Relaxed surfaces of Se3Sb2As2 (R-3m)

Miller indices refer to the conventional cell with roughly a = 3.9 Å, c = 39.7 Å. A slab's termination, or an adsorbate's site, needn't be the most stable one. Unless it was free, the lattice is the bulk crystal's, which may come from another functional.

A (0001) slab (2 As, 2 Sb and 3 Se atoms), relaxed in r2SCAN+D4 with the first 3 atoms held:
7
Lattice="3.9352 0 0 -1.9676 3.408 0 0 0 25.0883" pbc="T T F"
Se 1.968 1.136 10.64
Sb 0 0 12.552
Se 0 2.272 14.139
Se 0 0 7.144
Sb 0 2.272 8.72
As 1.968 1.136 16.718
As 0 0 17.974

A (1 0 -1 10) slab (16 As, 16 Sb and 24 Se atoms), relaxed in r2SCAN+D4 with the first 24 atoms held:
56
Lattice="7.8704 0 0 0 17.5403 0 0 0 24.7211" pbc="T T F"
Se 0 4.138 10.527
Se 3.935 4.138 10.527
Sb 1.968 2.193 10.689
Sb 5.903 2.193 10.689
Se 0 0 11.062
Se 3.935 0 11.062
Sb 1.968 15.347 11.435
Sb 5.903 15.347 11.435
Se 0 13.402 11.598
Se 3.935 13.402 11.598
As 0 9.029 12.333
As 3.935 9.029 12.333
As 1.968 10.719 12.388
As 5.903 10.719 12.388
Se 1.968 6.345 13.123
Se 5.903 6.345 13.123
Sb 0 4.4 13.286
Sb 3.935 4.4 13.286
Se 1.968 2.207 13.659
Se 5.903 2.207 13.659
Sb 0 0.014 14.032
Sb 3.935 0.014 14.032
Se 1.968 15.61 14.194
Se 5.903 15.61 14.194
As 1.133 6.735 7.485
As 6.737 6.737 7.487
Se 1.97 1.785 8.138
Se 5.9 1.786 8.139
Sb 0 17.215 8.323
Sb 3.936 17.242 8.318
Se 1.966 15.255 8.543
Se 5.905 15.25 8.535
Sb 0.002 12.815 8.948
Sb 3.936 12.816 8.95
Se 1.977 11.049 8.979
Se 5.896 11.059 8.951
As 1.842 7.101 9.827
As 6.031 7.103 9.829
As 3.931 8.678 9.801
As 0.006 8.789 9.925
As 5.897 10.959 14.796
As 1.972 11.07 14.92
As 4.061 12.647 14.894
As 7.742 12.644 14.892
Se 3.926 8.699 15.742
Sb 1.967 6.931 15.771
Sb 5.901 6.933 15.773
Se 0.007 8.689 15.77
Se 3.937 4.493 16.178
Se 7.869 4.497 16.186
Sb 1.967 2.505 16.403
Sb 5.903 2.533 16.398
Se 0.002 0.422 16.583
Se 3.932 0.422 16.583
As 4.77 13.012 17.236
As 7.036 13.01 17.234

A (10-14) slab (16 As, 16 Sb and 24 Se atoms), relaxed in r2SCAN+D4 with the first 20 atoms held:
56
Lattice="7.8704 0 0 0 14.116 0 0 0 27.1864" pbc="T T F"
Sb 1.968 2.177 11.286
Sb 5.903 2.177 11.286
Se 0 4.045 11.851
Se 3.935 4.045 11.851
As 1.968 6.831 12.104
As 5.903 6.831 12.104
As 0 8.382 12.776
As 3.935 8.382 12.776
Se 1.968 11.168 13.029
Se 5.903 11.168 13.029
Sb 0 13.037 13.593
Sb 3.935 13.037 13.593
Se 1.968 1.097 14.053
Se 5.903 1.097 14.053
Sb 0 3.274 14.513
Sb 3.935 3.274 14.513
Se 1.968 5.142 15.078
Se 5.903 5.142 15.078
As 0 7.928 15.33
As 3.935 7.928 15.33
Sb 0 11.058 7.153
Se 1.938 12.726 7.48
Se 5.932 12.726 7.48
Sb 0 0.709 8.021
Sb 3.935 1.144 8.063
Se 1.955 2.768 8.558
Se 5.916 2.768 8.558
As 0 5.715 9.096
As 3.935 5.595 9.22
Se 0 9.985 9.596
As 1.975 7.088 9.675
As 5.895 7.088 9.675
Se 3.935 10.031 9.711
Sb 2.062 11.769 10.287
Sb 5.809 11.769 10.287
Se 0 0.056 10.651
Se 3.935 14.061 10.721
As 1.968 9.502 15.741
As 5.902 9.502 15.741
Se 3.935 12.168 16.546
Se 0 12.187 16.667
Sb 1.905 0.133 17.056
Sb 5.966 0.133 17.056
Se 0 2.221 17.261
Se 3.935 2.182 17.554
Sb 1.948 4.765 17.777
Sb 5.923 4.765 17.777
As 1.979 9.266 18.184
As 5.891 9.266 18.184
Se 0 6.449 18.318
Se 3.935 6.416 18.333
As 3.935 10.831 18.62
As 0 10.765 18.718
Se 1.91 13.792 19.627
Se 5.961 13.792 19.627
Sb 3.935 1.212 20.03

A (10-17) slab (8 As, 8 Sb and 12 Se atoms), relaxed in r2SCAN+D4 with the first 14 atoms held:
28
Lattice="3.9352 0 0 -1.9676 15.5515 0 0 0 23.4021" pbc="T T F"
As 1.968 6.947 10.069
Se 1.968 11.382 10.074
Se 0 0 10.237
Sb 1.968 2.225 10.235
Sb 0 13.327 10.238
Se 0 4.169 10.4
As 0 8.604 10.405
As 0 8.69 12.998
Se 0 13.125 13.002
Se 1.968 1.743 13.165
Sb 0 3.967 13.164
Sb 1.968 15.07 13.167
Se 1.968 5.912 13.328
As 1.968 10.347 13.333
Se 0 9.392 7.171
Sb -0.001 0.171 7.39
Sb 1.968 11.146 7.36
Se 0 13.666 7.494
Se 1.967 2.182 7.563
As 0 4.977 7.748
As 1.968 6.579 7.674
As 1.968 10.715 15.728
As 0 12.317 15.654
Se 1.969 15.112 15.839
Se 0 3.628 15.908
Sb 1.968 1.572 16.012
Sb 1.968 6.148 16.042
Se 0 7.902 16.232
